Relaxed crystal structures

AlSi3As (Cc), relaxed in HSE06:
{"group": "Cc", "cell": {"a": 12.461, "b": 5.592, "c": 8.783, "beta": 135.05}, "sites": [["As", "4a", 0, 0.1103, 0], ["Al", "4a", 0.1051, 0.3753, 0.3093], ["Si", "4a", 0.9018, 0.3626, 0.7029], ["Si", "4a", 0.8001, 0.8616, 0.8981], ["Si", "4a", 0.2115, 0.8889, 0.1114]]}

CdGa2SiAs4 (I-42m), relaxed in HSE06:
{"group": "I-42m", "cell": {"a": 5.79, "c": 11.209}, "sites": [["Cd", "2a", 0, 0, 0], ["Si", "2b", 0, 0, 0.5], ["Ga", "4d", 0, 0.5, 0.25], ["As", "8i", 0.2692, 0.2692, 0.1264]]}

CdSiAs2 (P-42c), relaxed in HSE06:
{"group": "P-42c", "cell": {"a": 5.9, "c": 11.054}, "sites": [["Cd", "2f", 0.5, 0.5, 0], ["Cd", "2d", 0, 0.5, 0.25], ["Si", "2e", 0, 0, 0], ["Si", "2b", 0.5, 0, 0.25], ["As", "8n", 0.2565, 0.2164, 0.1233]]}

HgCdSi2As4 (I-4), relaxed in HSE06:
{"group": "I-4", "cell": {"a": 5.904, "c": 11.01}, "sites": [["Cd", "2a", 0, 0, 0], ["Hg", "2c", 0, 0.5, 0.25], ["Si", "2b", 0, 0, 0.5], ["Si", "2d", 0, 0.5, 0.75], ["As", "8g", 0.2901, 0.2495, 0.1247]]}

Cd2Si2SbAs3 (C2), relaxed in HSE06:
{"group": "C2", "cell": {"a": 12.637, "b": 5.993, "c": 6.06, "beta": 117.5}, "sites": [["Cd", "4c", 0.1305, 0, 0.8693], ["Si", "4c", 0.1295, 0.4756, 0.3904], ["Sb", "2a", 0, 0.7012, 0], ["As", "2b", 0, 0.2712, 0.5], ["As", "4c", 0.2499, 0.7324, 0.7083]]}

ZnSiSbAs (Cc), relaxed in r2SCAN:
{"group": "Cc", "cell": {"a": 8.267, "b": 8.259, "c": 6.988, "beta": 125.41}, "sites": [["Zn", "4a", 0, 0.1383, 0], ["Si", "4a", 0.0264, 0.3873, 0.4993], ["Sb", "4a", 0.144, 0.1283, 0.7503], ["As", "4a", 0.1354, 0.3805, 0.2494]]}

ZnSiSbAs (Cc), relaxed in HSE06:
{"group": "Cc", "cell": {"a": 8.288, "b": 8.289, "c": 6.991, "beta": 125.42}, "sites": [["Zn", "4a", 0, 0.1383, 0], ["Si", "4a", 0.0264, 0.3868, 0.4997], ["Sb", "4a", 0.146, 0.1297, 0.7505], ["As", "4a", 0.1341, 0.382, 0.2492]]}

MgSiSb2 (I-42d), relaxed in r2SCAN:
{"group": "I-42d", "cell": {"a": 6.396, "c": 11.812}, "sites": [["Mg", "4a", 0, 0, 0], ["Si", "4b", 0, 0, 0.5], ["Sb", "8d", 0.2805, 0.25, 0.125]]}

Cd5Si5Sb2As8 (I-4), relaxed in r2SCAN:
{"group": "I-4", "cell": {"a": 13.418, "c": 11.164}, "sites": [["Cd", "2a", 0, 0, 0], ["Cd", "2d", 0, 0.5, 0.75], ["Cd", "8g", 0.5931, 0.199, 0.9883], ["Cd", "8g", 0.6964, 0.4092, 0.2602], ["Si", "2b", 0, 0, 0.5], ["Si", "2c", 0, 0.5, 0.25], ["Si", "8g", 0.9045, 0.3041, 0.993], ["Si", "8g", 0.7993, 0.0938, 0.2568], ["Sb", "8g", 0.7605, 0.2457, 0.1259], ["As", "8g", 0.1667, 0.0403, 0.124], ["As", "8g", 0.5618, 0.8442, 0.1245], ["As", "8g", 0.9674, 0.6403, 0.125], ["As", "8g", 0.3697, 0.4414, 0.1257]]}

Cd5Si5Sb2As8 (C2), relaxed in r2SCAN:
{"group": "C2", "cell": {"a": 12.598, "b": 29.896, "c": 6.034, "beta": 117.71}, "sites": [["Cd", "4c", 0.1305, 0, 0.8623], ["Cd", "4c", 0.1226, 0.1964, 0.8752], ["Cd", "4c", 0.129, 0.4, 0.8685], ["Cd", "4c", 0.1343, 0.6005, 0.8775], ["Cd", "4c", 0.1323, 0.7994, 0.8698], ["Si", "4c", 0.1224, 0.0966, 0.3701], ["Si", "4c", 0.1294, 0.2939, 0.3931], ["Si", "4c", 0.1311, 0.4961, 0.3935], ["Si", "4c", 0.1306, 0.6947, 0.3918], ["Si", "4c", 0.1298, 0.8948, 0.3896], ["As", "2a", 0, 0.1379, 0], ["Sb", "2a", 0, 0.3394, 0], ["Sb", "2a", 0, 0.5413, 0], ["Sb", "2a", 0, 0.7402, 0], ["Sb", "2a", 0, 0.9409, 0], ["As", "2b", 0, 0.0559, 0.5], ["As", "2b", 0, 0.252, 0.5], ["As", "2b", 0, 0.4551, 0.5], ["As", "2b", 0, 0.6534, 0.5], ["As", "2b", 0, 0.8538, 0.5], ["As", "4c", 0.2438, 0.1467, 0.697], ["As", "4c", 0.249, 0.3462, 0.7089], ["As", "4c", 0.2536, 0.5472, 0.7168], ["As", "4c", 0.2521, 0.7455, 0.7133], ["As", "4c", 0.2508, 0.9464, 0.708]]}

Zn4Si4Sb3As5 (P1), relaxed in r2SCAN:
{"group": "P1", "cell": {"a": 8.176, "b": 8.181, "c": 6.931, "alpha": 89.89, "beta": 125.49, "gamma": 89.87}, "sites": [["Zn", "1a", 0, 0.1383, 0], ["Zn", "1a", 0.0014, 0.8769, 0.5266], ["Zn", "1a", 0.4971, 0.6418, 0.022], ["Zn", "1a", 0.4937, 0.3621, 0.5167], ["Si", "1a", 0.0257, 0.3756, 0.5254], ["Si", "1a", 0.0203, 0.6118, 1.0194], ["Si", "1a", 0.5197, 0.8892, 0.5153], ["Si", "1a", 0.5051, 0.117, 1.0048], ["As", "1a", 0.1433, 0.1331, 0.7659], ["Sb", "1a", 0.1363, 0.8751, 0.2635], ["Sb", "1a", 0.636, 0.6287, 0.7667], ["Sb", "1a", 0.6388, 0.3713, 0.2689], ["As", "1a", 0.1291, 0.3756, 0.2658], ["As", "1a", 0.129, 0.6185, 0.7661], ["As", "1a", 0.6296, 0.8872, 0.266], ["As", "1a", 0.6285, 0.1204, 0.7665]]}
